Relaxed structures from a DFT study of the reaction SiH3Cl(g) → SiH2Cl* + H* (dissociative adsorption) at two neighbouring rebonded atoms at a step's foot (bare Si and bare Si) on clean Si(001)-2×1 with rebonded SB steps

They can include metastable forms and reference structures, such as a clean host or a free molecule. Learned potentials proposed many of the starting structures, and made any amorphous part.

A slab (ClH67Si205), relaxed in r2SCAN+rVV10 with the first 128 atoms held:
273
Lattice="15.3748 0 0 0 30.7495 0 0 0 25" pbc="T T F"
H 1.922 0.789 6
H 5.766 0.789 6
H 9.609 0.789 6
H 13.453 0.789 6
H 1.922 3.055 6
H 5.766 3.055 6
H 9.609 3.055 6
H 13.453 3.055 6
H 1.922 4.633 6
H 5.766 4.633 6
H 9.609 4.633 6
H 13.453 4.633 6
H 1.922 6.899 6
H 5.766 6.899 6
H 9.609 6.899 6
H 13.453 6.899 6
H 1.922 8.476 6
H 5.766 8.476 6
H 9.609 8.476 6
H 13.453 8.476 6
H 1.922 10.742 6
H 5.766 10.742 6
H 9.609 10.742 6
H 13.453 10.742 6
H 1.922 12.32 6
H 5.766 12.32 6
H 9.609 12.32 6
H 13.453 12.32 6
H 1.922 14.586 6
H 5.766 14.586 6
H 9.609 14.586 6
H 13.453 14.586 6
H 1.922 16.164 6
H 5.766 16.164 6
H 9.609 16.164 6
H 13.453 16.164 6
H 1.922 18.43 6
H 5.766 18.43 6
H 9.609 18.43 6
H 13.453 18.43 6
H 1.922 20.007 6
H 5.766 20.007 6
H 9.609 20.007 6
H 13.453 20.007 6
H 1.922 22.273 6
H 5.766 22.273 6
H 9.609 22.273 6
H 13.453 22.273 6
H 1.922 23.851 6
H 5.766 23.851 6
H 9.609 23.851 6
H 13.453 23.851 6
H 1.922 26.117 6
H 5.766 26.117 6
H 9.609 26.117 6
H 13.453 26.117 6
H 1.922 27.695 6
H 5.766 27.695 6
H 9.609 27.695 6
H 13.453 27.695 6
H 1.922 29.961 6
H 5.766 29.961 6
H 9.609 29.961 6
H 13.453 29.961 6
Si 1.922 1.922 6.968
Si 5.766 1.922 6.968
Si 9.609 1.922 6.968
Si 13.453 1.922 6.968
Si 1.922 5.766 6.968
Si 5.766 5.766 6.968
Si 9.609 5.766 6.968
Si 13.453 5.766 6.968
Si 1.922 9.609 6.968
Si 5.766 9.609 6.968
Si 9.609 9.609 6.968
Si 13.453 9.609 6.968
Si 1.922 13.453 6.968
Si 5.766 13.453 6.968
Si 9.609 13.453 6.968
Si 13.453 13.453 6.968
Si 1.922 17.297 6.968
Si 5.766 17.297 6.968
Si 9.609 17.297 6.968
Si 13.453 17.297 6.968
Si 1.922 21.14 6.968
Si 5.766 21.14 6.968
Si 9.609 21.14 6.968
Si 13.453 21.14 6.968
Si 1.922 24.984 6.968
Si 5.766 24.984 6.968
Si 9.609 24.984 6.968
Si 13.453 24.984 6.968
Si 1.922 28.828 6.968
Si 5.766 28.828 6.968
Si 9.609 28.828 6.968
Si 13.453 28.828 6.968
Si 0 1.922 8.327
Si 3.844 1.922 8.327
Si 7.687 1.922 8.327
Si 11.531 1.922 8.327
Si 0 5.766 8.327
Si 3.844 5.766 8.327
Si 7.687 5.766 8.327
Si 11.531 5.766 8.327
Si 0 9.609 8.327
Si 3.844 9.609 8.327
Si 7.687 9.609 8.327
Si 11.531 9.609 8.327
Si 0 13.453 8.327
Si 3.844 13.453 8.327
Si 7.687 13.453 8.327
Si 11.531 13.453 8.327
Si 0 17.297 8.327
Si 3.844 17.297 8.327
Si 7.687 17.297 8.327
Si 11.531 17.297 8.327
Si 0 21.14 8.327
Si 3.844 21.14 8.327
Si 7.687 21.14 8.327
Si 11.531 21.14 8.327
Si 0 24.984 8.327
Si 3.844 24.984 8.327
Si 7.687 24.984 8.327
Si 11.531 24.984 8.327
Si 0 28.828 8.327
Si 3.844 28.828 8.327
Si 7.687 28.828 8.327
Si 11.531 28.828 8.327
Si 0 3.834 9.616
Si 7.687 3.833 9.614
Si 3.844 3.854 9.615
Si 11.532 3.853 9.613
Si 0.012 11.528 9.625
Si 3.889 11.515 9.617
Si 7.698 11.53 9.613
Si 11.582 11.516 9.614
Si 0.012 26.907 9.618
Si 3.889 26.923 9.618
Si 7.7 26.907 9.617
Si 11.578 26.923 9.618
Si 3.851 15.376 9.673
Si 7.653 15.373 9.67
Si 11.542 15.377 9.673
Si 15.34 15.373 9.673
Si 3.873 19.218 9.716
Si 7.655 19.218 9.71
Si 11.56 19.218 9.717
Si 15.341 19.218 9.711
Si 3.852 23.061 9.673
Si 7.653 23.063 9.671
Si 11.54 23.06 9.674
Si 15.34 23.063 9.672
Si 3.84 7.711 9.784
Si 7.684 7.705 9.794
Si 11.526 7.71 9.782
Si 15.371 7.706 9.799
Si 3.841 30.737 9.794
Si 7.685 30.724 9.784
Si 11.527 30.737 9.794
Si 15.372 30.724 9.784
Si 1.923 3.845 10.939
Si 5.765 3.844 10.939
Si 9.611 3.839 10.933
Si 13.452 3.844 10.94
Si 1.957 11.488 10.893
Si 9.645 11.482 10.868
Si 1.954 26.946 10.887
Si 9.641 26.943 10.885
Si 5.798 11.563 10.962
Si 13.486 11.562 10.979
Si 1.906 15.354 10.964
Si 9.595 15.356 10.96
Si 1.915 19.217 11.011
Si 9.603 19.216 11.012
Si 1.906 23.079 10.965
Si 9.594 23.079 10.964
Si 5.802 26.866 10.969
Si 13.49 26.866 10.97
Si 5.747 15.407 11.075
Si 13.435 15.406 11.082
Si 5.748 23.027 11.078
Si 13.435 23.025 11.081
Si 1.923 7.739 11.232
Si 9.608 7.737 11.226
Si 5.758 7.755 11.23
Si 13.44 7.754 11.233
Si 5.768 19.216 11.184
Si 13.454 19.216 11.187
Si 1.911 30.703 11.229
Si 5.768 30.689 11.228
Si 9.597 30.702 11.229
Si 13.455 30.687 11.227
Si 1.927 13.386 12.209
Si 9.615 13.378 12.183
Si 1.927 25.05 12.203
Si 9.612 25.048 12.203
Si 5.735 13.447 12.349
Si 1.9 17.265 12.311
Si 9.585 17.264 12.314
Si 1.901 21.169 12.314
Si 9.587 21.168 12.313
Si 9.716 5.673 12.442
Si 13.415 13.447 12.362
Si 5.733 24.984 12.357
Si 13.42 24.984 12.359
Si 1.815 2.011 12.457
Si 5.87 2.005 12.458
Si 9.497 2.01 12.458
Si 13.552 2.002 12.454
Si 2.029 5.68 12.458
Si 5.656 5.689 12.453
Si 13.34 5.686 12.456
Si 5.65 9.824 12.548
Si 9.702 9.806 12.513
Si 1.999 28.644 12.538
Si 9.686 28.641 12.535
Si 2.013 9.794 12.552
Si 13.326 9.811 12.574
Si 5.775 17.251 12.556
Si 13.46 17.252 12.561
Si 5.774 21.181 12.555
Si 13.46 21.18 12.561
Si 5.659 28.625 12.551
Si 13.348 28.625 12.552
Si 3.844 2.904 13.194
Si 11.527 2.901 13.19
Si 7.683 4.788 13.176
Si 15.37 4.793 13.187
Si 7.679 27.732 13.346
Si 15.368 27.732 13.347
Si 7.689 10.696 13.386
Si 15.364 10.693 13.35
Si 3.809 12.922 13.617
Si 11.478 12.92 13.611
Si 0.033 13.151 13.572
Si 7.732 13.177 13.555
Si 0.037 25.277 13.571
Si 7.722 25.277 13.571
Si 3.801 25.506 13.614
Si 11.487 25.502 13.614
Si 0.106 17.098 13.836
Si 3.744 17.119 13.794
Si 7.79 17.095 13.838
Si 11.426 17.117 13.8
Si 0.106 21.333 13.838
Si 3.745 21.311 13.797
Si 7.79 21.335 13.835
Si 11.428 21.308 13.801
Si 7.684 2.565 13.909
Si 15.37 2.564 13.897
Si 3.846 5.134 13.908
Si 11.524 5.131 13.903
Si 3.823 10.435 14.019
Si 11.472 10.433 14.021
Si 3.813 27.997 13.986
Si 11.499 27.993 13.983
Si 2.876 14.935 14.4
Si 10.547 14.935 14.403
Si 2.876 23.492 14.406
Si 10.555 23.49 14.405
Si 2.916 19.215 14.542
Si 10.585 19.213 14.539
Si 0.694 19.215 14.805
Si 8.364 19.216 14.806
Si 0.653 15.016 15.021
Si 8.33 15.018 15.038
Si 0.653 23.414 15.022
Si 8.333 23.414 15.024
H 7.836 10.245 15.186
Cl 8.502 7.454 15.441
Si 7.92 9.197 16.316
H 6.562 9.072 16.874
H 8.928 9.67 17.28

A slab (ClH67Si205), relaxed in r2SCAN+rVV10 with the first 128 atoms held:
273
Lattice="15.3748 0 0 0 30.7495 0 0 0 25" pbc="T T F"
H 1.922 0.789 6
H 5.766 0.789 6
H 9.609 0.789 6
H 13.453 0.789 6
H 1.922 3.055 6
H 5.766 3.055 6
H 9.609 3.055 6
H 13.453 3.055 6
H 1.922 4.633 6
H 5.766 4.633 6
H 9.609 4.633 6
H 13.453 4.633 6
H 1.922 6.899 6
H 5.766 6.899 6
H 9.609 6.899 6
H 13.453 6.899 6
H 1.922 8.476 6
H 5.766 8.476 6
H 9.609 8.476 6
H 13.453 8.476 6
H 1.922 10.742 6
H 5.766 10.742 6
H 9.609 10.742 6
H 13.453 10.742 6
H 1.922 12.32 6
H 5.766 12.32 6
H 9.609 12.32 6
H 13.453 12.32 6
H 1.922 14.586 6
H 5.766 14.586 6
H 9.609 14.586 6
H 13.453 14.586 6
H 1.922 16.164 6
H 5.766 16.164 6
H 9.609 16.164 6
H 13.453 16.164 6
H 1.922 18.43 6
H 5.766 18.43 6
H 9.609 18.43 6
H 13.453 18.43 6
H 1.922 20.007 6
H 5.766 20.007 6
H 9.609 20.007 6
H 13.453 20.007 6
H 1.922 22.273 6
H 5.766 22.273 6
H 9.609 22.273 6
H 13.453 22.273 6
H 1.922 23.851 6
H 5.766 23.851 6
H 9.609 23.851 6
H 13.453 23.851 6
H 1.922 26.117 6
H 5.766 26.117 6
H 9.609 26.117 6
H 13.453 26.117 6
H 1.922 27.695 6
H 5.766 27.695 6
H 9.609 27.695 6
H 13.453 27.695 6
H 1.922 29.961 6
H 5.766 29.961 6
H 9.609 29.961 6
H 13.453 29.961 6
Si 1.922 1.922 6.968
Si 5.766 1.922 6.968
Si 9.609 1.922 6.968
Si 13.453 1.922 6.968
Si 1.922 5.766 6.968
Si 5.766 5.766 6.968
Si 9.609 5.766 6.968
Si 13.453 5.766 6.968
Si 1.922 9.609 6.968
Si 5.766 9.609 6.968
Si 9.609 9.609 6.968
Si 13.453 9.609 6.968
Si 1.922 13.453 6.968
Si 5.766 13.453 6.968
Si 9.609 13.453 6.968
Si 13.453 13.453 6.968
Si 1.922 17.297 6.968
Si 5.766 17.297 6.968
Si 9.609 17.297 6.968
Si 13.453 17.297 6.968
Si 1.922 21.14 6.968
Si 5.766 21.14 6.968
Si 9.609 21.14 6.968
Si 13.453 21.14 6.968
Si 1.922 24.984 6.968
Si 5.766 24.984 6.968
Si 9.609 24.984 6.968
Si 13.453 24.984 6.968
Si 1.922 28.828 6.968
Si 5.766 28.828 6.968
Si 9.609 28.828 6.968
Si 13.453 28.828 6.968
Si 0 1.922 8.327
Si 3.844 1.922 8.327
Si 7.687 1.922 8.327
Si 11.531 1.922 8.327
Si 0 5.766 8.327
Si 3.844 5.766 8.327
Si 7.687 5.766 8.327
Si 11.531 5.766 8.327
Si 0 9.609 8.327
Si 3.844 9.609 8.327
Si 7.687 9.609 8.327
Si 11.531 9.609 8.327
Si 0 13.453 8.327
Si 3.844 13.453 8.327
Si 7.687 13.453 8.327
Si 11.531 13.453 8.327
Si 0 17.297 8.327
Si 3.844 17.297 8.327
Si 7.687 17.297 8.327
Si 11.531 17.297 8.327
Si 0 21.14 8.327
Si 3.844 21.14 8.327
Si 7.687 21.14 8.327
Si 11.531 21.14 8.327
Si 0 24.984 8.327
Si 3.844 24.984 8.327
Si 7.687 24.984 8.327
Si 11.531 24.984 8.327
Si 0 28.828 8.327
Si 3.844 28.828 8.327
Si 7.687 28.828 8.327
Si 11.531 28.828 8.327
Si 0 3.834 9.617
Si 7.689 3.834 9.617
Si 3.844 3.854 9.615
Si 11.531 3.854 9.614
Si 3.828 11.53 9.626
Si 7.632 11.518 9.614
Si 11.519 11.532 9.61
Si 15.33 11.518 9.614
Si 0.014 26.907 9.618
Si 3.891 26.922 9.619
Si 7.701 26.907 9.618
Si 11.579 26.922 9.618
Si 3.886 15.372 9.669
Si 7.686 15.376 9.677
Si 11.572 15.372 9.669
Si 15.372 15.375 9.678
Si 3.873 19.219 9.713
Si 7.655 19.216 9.713
Si 11.559 19.22 9.712
Si 15.34 19.216 9.713
Si 3.851 23.059 9.676
Si 7.652 23.063 9.67
Si 11.537 23.059 9.676
Si 15.339 23.063 9.671
Si 0.002 7.701 9.793
Si 3.845 7.716 9.788
Si 7.689 7.701 9.793
Si 11.532 7.713 9.782
Si -0.001 30.724 9.783
Si 3.841 30.737 9.793
Si 7.685 30.724 9.783
Si 11.529 30.736 9.792
Si 1.922 3.846 10.94
Si 5.766 3.845 10.939
Si 9.613 3.845 10.941
Si 13.451 3.845 10.94
Si 1.883 11.496 10.897
Si 9.57 11.49 10.862
Si 1.955 26.945 10.889
Si 9.643 26.943 10.887
Si 5.727 11.562 10.981
Si 13.421 11.568 10.951
Si 1.95 15.356 10.964
Si 9.637 15.354 10.964
Si 1.919 19.216 11.009
Si 9.607 19.213 11.01
Si 1.902 23.076 10.966
Si 9.588 23.074 10.967
Si 5.804 26.866 10.97
Si 13.491 26.866 10.97
Si 5.788 15.401 11.08
Si 13.472 15.402 11.081
Si 5.749 23.024 11.079
Si 13.436 23.024 11.08
Si 1.928 7.743 11.231
Si 9.618 7.742 11.224
Si 5.764 7.756 11.233
Si 13.448 7.757 11.226
Si 5.763 19.212 11.187
Si 13.447 19.213 11.186
Si 1.913 30.702 11.228
Si 5.769 30.686 11.227
Si 9.6 30.699 11.226
Si 13.457 30.685 11.225
Si 1.914 13.393 12.217
Si 9.604 13.376 12.191
Si 1.931 25.046 12.204
Si 9.616 25.045 12.204
Si 1.94 17.267 12.311
Si 9.629 17.265 12.317
Si 1.909 21.164 12.317
Si 9.596 21.161 12.317
Si 5.797 13.446 12.367
Si 13.471 13.438 12.355
Si 5.737 24.984 12.357
Si 13.422 24.984 12.356
Si 1.814 2.011 12.457
Si 5.867 2.002 12.454
Si 9.5 2.006 12.456
Si 13.557 2 12.453
Si 2.03 5.683 12.457
Si 5.663 5.688 12.453
Si 9.717 5.683 12.456
Si 13.35 5.69 12.454
Si 9.508 9.817 12.5
Si 13.558 9.835 12.525
Si 2.004 28.645 12.539
Si 9.691 28.642 12.537
Si 1.822 9.796 12.554
Si 5.883 9.811 12.575
Si 5.755 17.244 12.561
Si 13.44 17.247 12.56
Si 5.779 21.178 12.558
Si 13.465 21.177 12.559
Si 5.662 28.625 12.553
Si 13.35 28.625 12.552
Si 3.843 2.904 13.192
Si 11.531 2.888 13.192
Si 0.001 4.788 13.189
Si 7.688 4.789 13.189
Si 3.844 10.693 13.347
Si 7.684 27.732 13.343
Si 15.372 27.735 13.344
Si 11.522 10.676 13.414
Si 0.029 12.932 13.621
Si 7.735 12.923 13.615
Si 3.806 13.141 13.579
Si 11.478 13.164 13.577
Si 0.038 25.28 13.568
Si 7.727 25.281 13.571
Si 3.805 25.497 13.615
Si 11.491 25.497 13.615
Si 3.74 17.028 13.839
Si 11.428 17.034 13.845
Si 7.791 17.148 13.792
Si 0.102 17.166 13.786
Si 0.109 21.339 13.837
Si 3.749 21.284 13.795
Si 11.435 21.284 13.794
Si 7.795 21.358 13.839
Si 7.684 2.56 13.899
Si 15.37 2.559 13.902
Si 3.848 5.133 13.902
Si 11.535 5.121 13.903
Si 0.004 10.434 14.015
Si 7.742 10.427 14.025
Si 3.817 27.993 13.989
Si 11.503 27.992 13.987
Si 8.653 14.946 14.414
Si 0.936 14.957 14.412
Si 2.894 23.474 14.406
Si 10.576 23.476 14.406
Si 2.987 19.165 14.569
Si 10.71 19.171 14.614
Si 8.48 19.239 14.698
Si 0.761 19.233 14.769
H 10.254 7.981 14.948
Si 3.167 14.984 15.046
Si 0.666 23.416 15.005
Si 8.35 23.425 15.026
H 12.749 8.021 15.052
H 11.47 10.081 15.115
Si 10.874 14.992 15.074
Si 11.47 8.564 15.537
Cl 11.386 8.586 17.563

A slab (ClH67Si205), relaxed in r2SCAN+rVV10 with the first 128 atoms held:
273
Lattice="15.3748 0 0 0 30.7495 0 0 0 25" pbc="T T F"
H 1.922 0.789 6
H 5.766 0.789 6
H 9.609 0.789 6
H 13.453 0.789 6
H 1.922 3.055 6
H 5.766 3.055 6
H 9.609 3.055 6
H 13.453 3.055 6
H 1.922 4.633 6
H 5.766 4.633 6
H 9.609 4.633 6
H 13.453 4.633 6
H 1.922 6.899 6
H 5.766 6.899 6
H 9.609 6.899 6
H 13.453 6.899 6
H 1.922 8.476 6
H 5.766 8.476 6
H 9.609 8.476 6
H 13.453 8.476 6
H 1.922 10.742 6
H 5.766 10.742 6
H 9.609 10.742 6
H 13.453 10.742 6
H 1.922 12.32 6
H 5.766 12.32 6
H 9.609 12.32 6
H 13.453 12.32 6
H 1.922 14.586 6
H 5.766 14.586 6
H 9.609 14.586 6
H 13.453 14.586 6
H 1.922 16.164 6
H 5.766 16.164 6
H 9.609 16.164 6
H 13.453 16.164 6
H 1.922 18.43 6
H 5.766 18.43 6
H 9.609 18.43 6
H 13.453 18.43 6
H 1.922 20.007 6
H 5.766 20.007 6
H 9.609 20.007 6
H 13.453 20.007 6
H 1.922 22.273 6
H 5.766 22.273 6
H 9.609 22.273 6
H 13.453 22.273 6
H 1.922 23.851 6
H 5.766 23.851 6
H 9.609 23.851 6
H 13.453 23.851 6
H 1.922 26.117 6
H 5.766 26.117 6
H 9.609 26.117 6
H 13.453 26.117 6
H 1.922 27.695 6
H 5.766 27.695 6
H 9.609 27.695 6
H 13.453 27.695 6
H 1.922 29.961 6
H 5.766 29.961 6
H 9.609 29.961 6
H 13.453 29.961 6
Si 1.922 1.922 6.968
Si 5.766 1.922 6.968
Si 9.609 1.922 6.968
Si 13.453 1.922 6.968
Si 1.922 5.766 6.968
Si 5.766 5.766 6.968
Si 9.609 5.766 6.968
Si 13.453 5.766 6.968
Si 1.922 9.609 6.968
Si 5.766 9.609 6.968
Si 9.609 9.609 6.968
Si 13.453 9.609 6.968
Si 1.922 13.453 6.968
Si 5.766 13.453 6.968
Si 9.609 13.453 6.968
Si 13.453 13.453 6.968
Si 1.922 17.297 6.968
Si 5.766 17.297 6.968
Si 9.609 17.297 6.968
Si 13.453 17.297 6.968
Si 1.922 21.14 6.968
Si 5.766 21.14 6.968
Si 9.609 21.14 6.968
Si 13.453 21.14 6.968
Si 1.922 24.984 6.968
Si 5.766 24.984 6.968
Si 9.609 24.984 6.968
Si 13.453 24.984 6.968
Si 1.922 28.828 6.968
Si 5.766 28.828 6.968
Si 9.609 28.828 6.968
Si 13.453 28.828 6.968
Si 0 1.922 8.327
Si 3.844 1.922 8.327
Si 7.687 1.922 8.327
Si 11.531 1.922 8.327
Si 0 5.766 8.327
Si 3.844 5.766 8.327
Si 7.687 5.766 8.327
Si 11.531 5.766 8.327
Si 0 9.609 8.327
Si 3.844 9.609 8.327
Si 7.687 9.609 8.327
Si 11.531 9.609 8.327
Si 0 13.453 8.327
Si 3.844 13.453 8.327
Si 7.687 13.453 8.327
Si 11.531 13.453 8.327
Si 0 17.297 8.327
Si 3.844 17.297 8.327
Si 7.687 17.297 8.327
Si 11.531 17.297 8.327
Si 0 21.14 8.327
Si 3.844 21.14 8.327
Si 7.687 21.14 8.327
Si 11.531 21.14 8.327
Si 0 24.984 8.327
Si 3.844 24.984 8.327
Si 7.687 24.984 8.327
Si 11.531 24.984 8.327
Si 0 28.828 8.327
Si 3.844 28.828 8.327
Si 7.687 28.828 8.327
Si 11.531 28.828 8.327
Si 0.001 3.834 9.617
Si 7.689 3.834 9.616
Si 3.846 3.855 9.616
Si 11.534 3.853 9.612
Si 0.009 11.529 9.624
Si 3.879 11.518 9.609
Si 7.699 11.531 9.612
Si 11.574 11.514 9.619
Si 0.013 26.908 9.618
Si 3.891 26.923 9.619
Si 7.699 26.907 9.618
Si 11.578 26.923 9.619
Si 3.853 15.375 9.675
Si 7.653 15.373 9.671
Si 11.539 15.375 9.675
Si 15.339 15.373 9.672
Si 3.873 19.218 9.716
Si 7.655 19.218 9.711
Si 11.56 19.218 9.716
Si 15.342 19.218 9.71
Si 3.852 23.06 9.674
Si 7.653 23.063 9.673
Si 11.539 23.061 9.673
Si 15.341 23.063 9.671
Si -0.001 7.706 9.799
Si 3.84 7.709 9.782
Si 7.687 7.704 9.794
Si 11.528 7.709 9.782
Si 3.841 30.737 9.793
Si 7.686 30.724 9.783
Si 11.527 30.737 9.793
Si 15.372 30.724 9.783
Si 1.924 3.846 10.939
Si 5.768 3.846 10.943
Si 9.614 3.841 10.933
Si 13.453 3.845 10.94
Si 1.953 11.488 10.893
Si 9.638 11.472 10.883
Si 5.788 11.574 10.94
Si 1.954 26.945 10.886
Si 9.641 26.945 10.886
Si 13.484 11.563 10.978
Si 9.592 15.346 10.965
Si 1.905 15.355 10.963
Si 1.915 19.218 11.01
Si 9.603 19.213 11.013
Si 1.906 23.08 10.965
Si 9.594 23.078 10.965
Si 5.802 26.867 10.971
Si 13.49 26.868 10.97
Si 5.75 15.408 11.081
Si 13.435 15.404 11.08
Si 5.748 23.026 11.081
Si 13.435 23.027 11.078
Si 1.926 7.741 11.234
Si 9.611 7.736 11.228
Si 5.758 7.754 11.222
Si 13.444 7.754 11.231
Si 5.767 19.217 11.187
Si 13.454 19.215 11.184
Si 1.912 30.702 11.228
Si 5.769 30.688 11.227
Si 9.598 30.702 11.229
Si 13.455 30.688 11.226
Si 1.923 13.388 12.207
Si 9.611 13.368 12.197
Si 1.925 25.05 12.203
Si 9.614 25.049 12.203
Si 5.736 13.442 12.349
Si 1.898 17.266 12.311
Si 9.586 17.258 12.314
Si 1.9 21.169 12.313
Si 9.589 21.167 12.314
Si 9.717 5.674 12.444
Si 13.414 13.446 12.362
Si 5.733 24.985 12.36
Si 13.421 24.985 12.356
Si 1.816 2.01 12.456
Si 5.87 2.003 12.457
Si 9.502 2.011 12.456
Si 13.552 2.003 12.454
Si 2.03 5.68 12.459
Si 5.659 5.692 12.458
Si 13.342 5.688 12.455
Si 5.65 9.838 12.505
Si 9.712 9.793 12.535
Si 1.999 28.644 12.537
Si 9.687 28.644 12.538
Si 2.024 9.797 12.556
Si 13.334 9.81 12.57
Si 13.46 17.249 12.557
Si 5.774 17.253 12.561
Si 5.773 21.18 12.562
Si 13.461 21.18 12.555
Si 5.662 28.627 12.553
Si 13.348 28.627 12.553
Si 3.845 2.898 13.193
Si 11.529 2.905 13.193
Si 7.688 4.793 13.187
Si 15.371 4.792 13.187
Si 15.371 10.693 13.349
Si 7.682 27.732 13.348
Si 15.368 27.733 13.347
Si 7.682 10.667 13.393
Si 3.806 12.924 13.612
Si 11.483 12.911 13.617
Si 0.031 13.151 13.573
Si 7.726 13.163 13.571
Si 0.035 25.278 13.571
Si 7.725 25.277 13.571
Si 3.799 25.504 13.615
Si 11.489 25.505 13.613
Si 0.103 17.093 13.834
Si 3.739 17.122 13.796
Si 7.791 17.099 13.841
Si 11.429 17.111 13.797
Si 0.102 21.337 13.834
Si 3.74 21.31 13.801
Si 7.794 21.33 13.838
Si 11.433 21.308 13.797
Si 7.685 2.563 13.905
Si 15.37 2.564 13.896
Si 3.846 5.128 13.906
Si 11.526 5.136 13.904
Si 3.845 10.44 14.008
Si 11.493 10.422 14.036
Si 3.813 27.995 13.984
Si 11.501 27.996 13.987
Si 2.873 14.936 14.4
Si 10.557 14.928 14.407
Si 2.866 23.492 14.405
Si 10.567 23.489 14.406
Si 2.901 19.215 14.543
Si 10.6 19.21 14.539
Si 0.679 19.215 14.798
Si 8.379 19.215 14.812
Si 0.65 15.013 15.025
Si 8.336 15.019 15.028
Si 0.643 23.416 15.026
Si 8.344 23.413 15.017
H 6.068 8.111 15.182
H 7.591 10.031 15.168
Cl 8.861 7.491 15.642
Si 7.234 8.695 15.867
H 7.01 9.014 17.29
